Relaxed structures: Fm-3m Na2Se(111) on P-3m1 Ge2As2Te5(0001)

3 cells of Na2Se(111) on 4 of Ge2As2Te5(0001), with [11-2] along [11-20]; the film is strained by −0.3% and −0.3% in the plane and +0.3% along its normal. The learned potential PET-MAD placed the film on the substrate, for up to three pairs of terminations. DFT then relaxed up to 6 Å on each side of the interface, with the rest of the substrate held and the rest of the film rigid, and the same atoms of each slab alone.

The interface (16 As, 16 Ge, 30 Na, 15 Se and 40 Te atoms), relaxed in r2SCAN+rVV10:
117
Lattice="8.222 0 0 -4.111 7.1205 0 0 0 64" pbc="T T F"
Te 2.057 1.187 6.512
Te 6.168 1.187 6.512
Te 0.001 4.747 6.512
Te 4.112 4.747 6.512
As 0.001 0.002 8.076
As 4.112 0.002 8.076
As -2.055 3.562 8.076
As 2.056 3.562 8.076
Te 0.004 2.375 9.902
Te 4.115 2.375 9.902
Te -2.051 5.935 9.902
Te 2.06 5.935 9.902
Ge 2.055 1.187 11.6
Ge 6.166 1.187 11.6
Ge 0 4.747 11.6
Ge 4.111 4.747 11.6
Te 0 0 13.374
Te 4.111 0 13.374
Te -2.055 3.56 13.374
Te 2.055 3.56 13.374
Ge 0 2.373 15.147
Ge 4.111 2.373 15.147
Ge -2.055 5.934 15.147
Ge 2.055 5.934 15.147
Te 2.055 1.187 16.849
Te 6.166 1.187 16.849
Te 0 4.747 16.849
Te 4.111 4.747 16.849
As 0 0 18.715
As 4.111 0 18.715
As -2.055 3.56 18.715
As 2.055 3.56 18.715
Te 0 2.373 20.249
Te 4.111 2.373 20.249
Te -2.055 5.934 20.249
Te 2.055 5.934 20.249
Te 2.055 1.187 23.384
Te 6.166 1.187 23.384
Te 0 4.747 23.384
Te 4.111 4.747 23.384
As 0 0 24.918
As 4.111 0 24.918
As -2.055 3.56 24.918
As 2.055 3.56 24.918
Te 0 2.373 26.784
Te 4.111 2.373 26.784
Te -2.055 5.934 26.784
Te 2.055 5.934 26.784
Ge 2.055 1.187 28.485
Ge 6.166 1.187 28.485
Ge 0 4.747 28.485
Ge 4.111 4.747 28.485
Te 0 0 30.259
Te 4.111 0 30.259
Te -2.055 3.56 30.259
Te 2.055 3.56 30.259
Ge 0 2.373 32.033
Ge 4.111 2.373 32.033
Ge -2.055 5.934 32.033
Ge 2.055 5.934 32.033
Te 6.208 1.152 33.746
Te 2.108 1.189 33.757
Te 0.028 4.726 33.755
Te 4.148 4.725 33.754
As 8.059 0.062 35.565
As 2.055 3.51 35.594
As -2.049 3.659 35.605
As -0.057 7.116 35.616
Te 4.147 2.353 37.12
Te 0.027 2.358 37.156
Te -2.013 5.906 37.153
Te 2.094 5.941 37.159
Na 7.176 0.355 40.002
Na 3.028 2.719 40.092
Na -1.029 5.06 40.073
Se 1.685 0.336 40.944
Se 5.797 2.711 40.949
Se 1.688 5.086 40.968
Na 4.433 0.343 41.953
Na 0.307 2.701 41.967
Na 4.431 5.095 41.953
Na 1.688 0.342 43.887
Na 5.795 2.717 43.888
Na 1.686 5.089 43.896
Se 4.427 0.343 44.883
Se 0.316 2.716 44.883
Se 4.427 5.09 44.883
Na 7.168 0.343 45.858
Na 3.057 2.716 45.858
Na -1.054 5.09 45.858
Na 4.427 0.343 47.808
Na 0.316 2.716 47.808
Na 4.427 5.09 47.808
Se 7.168 0.343 48.783
Se 3.057 2.716 48.783
Se -1.054 5.09 48.783
Na 1.687 0.343 49.758
Na 5.798 2.716 49.758
Na 1.687 5.09 49.758
Na 7.168 0.343 51.708
Na 3.057 2.716 51.708
Na -1.054 5.09 51.708
Se 1.687 0.343 52.683
Se 5.798 2.716 52.683
Se 1.687 5.09 52.683
Na 4.421 0.34 53.661
Na 0.31 2.714 53.661
Na 4.421 5.087 53.661
Na 1.695 0.348 55.589
Na 5.806 2.721 55.589
Na 1.695 5.095 55.589
Se 4.433 0.344 56.613
Se 0.322 2.717 56.613
Se 4.433 5.091 56.613
Na 7.171 0.343 57.493
Na 3.06 2.717 57.493
Na -1.051 5.09 57.493

The strained slab of Fm-3m Na2Se(111) alone (30 Na and 15 Se atoms), relaxed in r2SCAN+rVV10:
45
Lattice="8.222 0 0 -4.111 7.1205 0 0 0 30.72" pbc="T T F"
Na 7.172 0.356 6.658
Na 3.063 2.721 6.671
Na -1.049 5.1 6.653
Se 1.691 0.35 7.537
Se 5.805 2.725 7.535
Se 1.693 5.099 7.532
Na 4.432 0.352 8.555
Na 0.321 2.727 8.556
Na 4.435 5.098 8.553
Na 1.689 0.357 10.47
Na 5.803 2.73 10.476
Na 1.686 5.103 10.473
Se 4.429 0.357 11.457
Se 0.318 2.731 11.457
Se 4.429 5.104 11.457
Na 7.17 0.357 12.432
Na 3.059 2.731 12.432
Na -1.052 5.104 12.432
Na 4.429 0.357 14.382
Na 0.318 2.731 14.382
Na 4.429 5.104 14.382
Se 7.17 0.357 15.357
Se 3.059 2.731 15.357
Se -1.052 5.104 15.357
Na 1.688 0.357 16.332
Na 5.8 2.731 16.332
Na 1.689 5.104 16.332
Na 7.17 0.357 18.282
Na 3.059 2.731 18.282
Na -1.052 5.104 18.282
Se 1.688 0.357 19.258
Se 5.8 2.731 19.258
Se 1.689 5.104 19.258
Na 4.423 0.354 20.235
Na 0.312 2.728 20.235
Na 4.423 5.101 20.235
Na 1.697 0.362 22.163
Na 5.808 2.736 22.163
Na 1.697 5.109 22.163
Se 4.435 0.358 23.187
Se 0.324 2.732 23.187
Se 4.435 5.105 23.187
Na 7.173 0.358 24.067
Na 3.062 2.731 24.067
Na -1.049 5.105 24.067
